Relaxed structures: I41/a SrWO4(101) on I-42d CuGaSe2(101)

1 cell of SrWO4(101) on 1 of CuGaSe2(101), with [010] along [010]; the film is strained by +3.5% and −4.9% in the plane and +0.6% along its normal. The learned potential PET-MAD placed the film on the substrate, for up to three pairs of terminations. DFT then relaxed up to 6 Å on each side of the interface, with the rest of the substrate held and the rest of the film rigid, and the same atoms of each slab alone.

The interface (10 Cu, 10 Ga, 32 O, 20 Se, 8 Sr and 8 W atoms), relaxed in r2SCAN+rVV10:
88
Lattice="5.5943 0 0 2.7971 6.1885 0 0 0 57.6" pbc="T T F"
Se 3.815 1.667 6.753
Cu 5.514 0.382 7.444
Cu 5.272 2.949 8.039
Se 4.3 5.226 8.336
Ga 2.882 1.01 8.845
Se 1.42 2.841 9.59
Ga 2.802 4.752 10.186
Se 4.192 0.419 10.825
Cu 5.589 2.265 11.428
Se 4.217 4.126 12.052
Cu 5.594 5.989 12.676
Se 1.399 1.654 13.28
Ga 2.797 3.527 13.923
Se 6.971 5.39 14.547
Ga 5.594 1.065 15.171
Se 4.196 2.938 15.814
Cu 5.594 4.791 16.418
Se 1.42 0.466 17.042
Cu 2.797 2.329 17.666
Se 6.993 4.183 18.27
Ga 2.797 6.055 18.914
Se 4.174 1.73 19.537
Ga 5.594 3.593 20.161
Se 4.196 5.466 20.804
Cu 2.797 1.131 21.409
Se 1.42 2.994 22.032
Cu 2.797 4.858 22.656
Se 4.196 0.523 23.261
Ga 5.594 2.396 23.904
Se 4.174 4.259 24.528
Ga 5.594 6.122 25.151
Se 1.414 1.822 25.796
Cu 2.882 3.619 26.461
Se 7.063 5.514 26.95
Cu 5.545 1.239 27.603
Se 4.208 3.05 28.392
Ga 5.675 4.958 28.823
Se 1.399 0.625 29.433
Ga 2.646 2.513 30.241
Se 7.039 4.526 30.706
O 3.12 1.785 32.015
Sr 4.22 5.836 32.337
O 4.985 3.662 33.02
O 2.349 4.367 33.416
W 4.166 2.207 33.497
O 5.549 1.085 33.7
O 3.03 0.001 34.273
W 7.051 4.941 34.806
O 3.463 2.521 35.112
O 6.229 3.571 35.587
O 2.728 5.491 35.946
Sr 1.443 1.27 35.983
Sr 4.238 3.824 37.199
O 5.78 5.855 37.272
O 5.069 1.567 37.714
O 2.259 2.392 38.104
W 4.24 0.17 38.45
O 2.741 5.158 38.754
O 5.783 4 39.362
W 1.487 2.8 39.666
O 3.469 0.577 40.013
O 0.658 1.402 40.402
O 2.752 3.318 40.826
Sr 4.265 5.323 40.92
Sr 4.259 1.7 42.142
O 5.774 3.705 42.235
O 7.866 5.621 42.66
O 2.259 0.257 43.049
W 7.038 4.224 43.395
O 2.741 3.023 43.7
O 5.783 1.865 44.307
W 1.487 0.665 44.612
O 6.266 4.631 44.958
O 3.455 5.456 45.348
O 2.752 1.183 45.772
Sr 4.265 3.188 45.865
Sr 7.075 5.733 47.067
O 5.766 1.576 47.19
O 2.321 3.488 47.595
O 5.16 4.309 48.058
W 1.46 2.105 48.32
O 2.753 0.886 48.599
O 2.965 5.842 49.287
W 4.343 4.727 49.612
O 6.324 2.438 49.891
O 3.598 3.315 50.368
Sr 4.26 1.051 50.54
O 5.403 5.447 50.839

The strained slab of I41/a SrWO4(101) alone (32 O, 8 Sr and 8 W atoms), relaxed in r2SCAN+rVV10:
48
Lattice="5.5943 0 0 2.7971 6.1885 0 0 0 32" pbc="T T F"
O 3.113 1.594 6.694
Sr 4.25 5.994 6.99
O 4.905 3.729 7.176
O 2.178 4.606 7.641
W 4.169 2.311 7.928
O 5.547 1.199 8.25
O 5.753 6.162 8.936
W 7.046 4.939 9.214
O 3.344 2.73 9.474
O 6.187 3.546 9.924
O 2.744 5.472 10.341
Sr 1.438 1.307 10.485
Sr 4.239 3.853 11.641
O 5.781 5.86 11.77
O 5.071 1.592 12.191
O 2.26 2.417 12.581
W 4.242 0.195 12.927
O 2.743 5.183 13.231
O 5.785 4.025 13.839
W 1.488 2.825 14.143
O 3.47 0.602 14.49
O 0.66 1.428 14.879
O 2.753 3.343 15.303
Sr 4.267 5.348 15.396
Sr 4.261 1.725 16.619
O 5.775 3.73 16.712
O 7.868 5.646 17.137
O 2.26 0.282 17.526
W 7.039 4.249 17.872
O 2.743 3.049 18.176
O 5.785 1.891 18.784
W 1.488 0.69 19.089
O 6.267 4.656 19.435
O 3.457 5.482 19.825
O 2.753 1.208 20.248
Sr 4.267 3.214 20.342
Sr 7.077 5.759 21.544
O 5.768 1.601 21.667
O 2.322 3.513 22.072
O 5.162 4.334 22.535
W 1.462 2.131 22.796
O 2.755 0.911 23.076
O 2.967 5.867 23.764
W 4.345 4.752 24.088
O 6.326 2.463 24.368
O 3.6 3.341 24.845
Sr 4.261 1.076 25.016
O 5.405 5.472 25.316

The interface (10 Cu, 10 Ga, 32 O, 20 Se, 8 Sr and 8 W atoms), relaxed in r2SCAN+rVV10:
88
Lattice="5.5943 0 0 2.7971 6.1885 0 0 0 57.6" pbc="T T F"
Se 4.212 5.305 6.746
Se 6.908 2.914 7.757
Ga 2.404 0.838 7.935
Ga 2.785 4.657 8.531
Se 4.281 0.423 9.31
Cu 5.707 2.336 9.751
Se 4.198 4.105 10.448
Cu 5.562 5.978 11.063
Se 1.393 1.666 11.682
Ga 2.797 3.527 12.323
Se 6.971 5.39 12.947
Ga 5.594 1.065 13.57
Se 4.196 2.938 14.214
Cu 5.594 4.791 14.818
Se 1.42 0.466 15.442
Cu 2.797 2.329 16.066
Se 6.993 4.183 16.67
Ga 2.797 6.055 17.313
Se 4.174 1.73 17.937
Ga 5.594 3.593 18.561
Se 4.196 5.466 19.204
Cu 2.797 1.131 19.808
Se 1.42 2.994 20.432
Cu 2.797 4.858 21.056
Se 4.196 0.523 21.66
Ga 5.594 2.396 22.303
Se 4.174 4.259 22.927
Ga 5.594 6.122 23.551
Se 1.399 1.806 24.194
Cu 2.797 3.66 24.798
Se 7.014 5.523 25.422
Cu 5.614 1.176 26.069
Se 4.214 3.052 26.603
Ga 5.614 4.889 27.298
Se 1.442 0.605 27.913
Ga 2.885 2.49 28.535
Se 6.956 4.283 29.223
Cu 5.202 0.205 29.279
Se 4.043 1.839 30.493
Cu 5.209 3.774 30.952
O 5.649 5.159 32.244
Sr 1.397 1.022 32.334
O 2.097 3.264 32.876
O 5.048 2.493 33.321
W 6.87 4.678 33.513
O 8.215 5.858 33.683
O 2.915 0.776 34.346
W 4.196 1.988 34.776
O 6.196 4.332 35.132
O 3.376 3.38 35.521
O 5.465 1.449 35.923
Sr 4.182 5.659 35.992
Sr 6.99 3.094 37.206
O 2.93 1.076 37.283
O 7.815 5.358 37.718
O 5.005 4.534 38.108
W 4.189 0.567 38.454
O 5.487 1.767 38.758
O 2.935 2.925 39.366
W 4.233 4.126 39.67
O 3.418 0.16 40.017
O 3.404 5.523 40.406
O 5.498 3.607 40.83
Sr 1.417 1.602 40.923
Sr 7.005 5.225 42.146
O 2.925 3.22 42.239
O 5.018 1.304 42.664
O 2.208 0.48 43.053
W 4.189 2.701 43.399
O 5.487 3.902 43.703
O 2.935 5.06 44.311
W 1.436 0.072 44.616
O 3.418 2.294 44.962
O 6.201 1.469 45.352
O 5.498 5.742 45.776
Sr 7.011 3.737 45.869
Sr 4.227 1.192 47.071
O 2.918 5.349 47.194
O 5.067 3.437 47.599
O 2.312 2.616 48.062
W 4.206 4.82 48.323
O 5.5 6.039 48.603
O 5.711 1.083 49.291
W 1.495 2.198 49.615
O 3.476 4.487 49.895
O 6.344 3.61 50.372
Sr 7.006 5.874 50.543
O 2.555 1.478 50.843
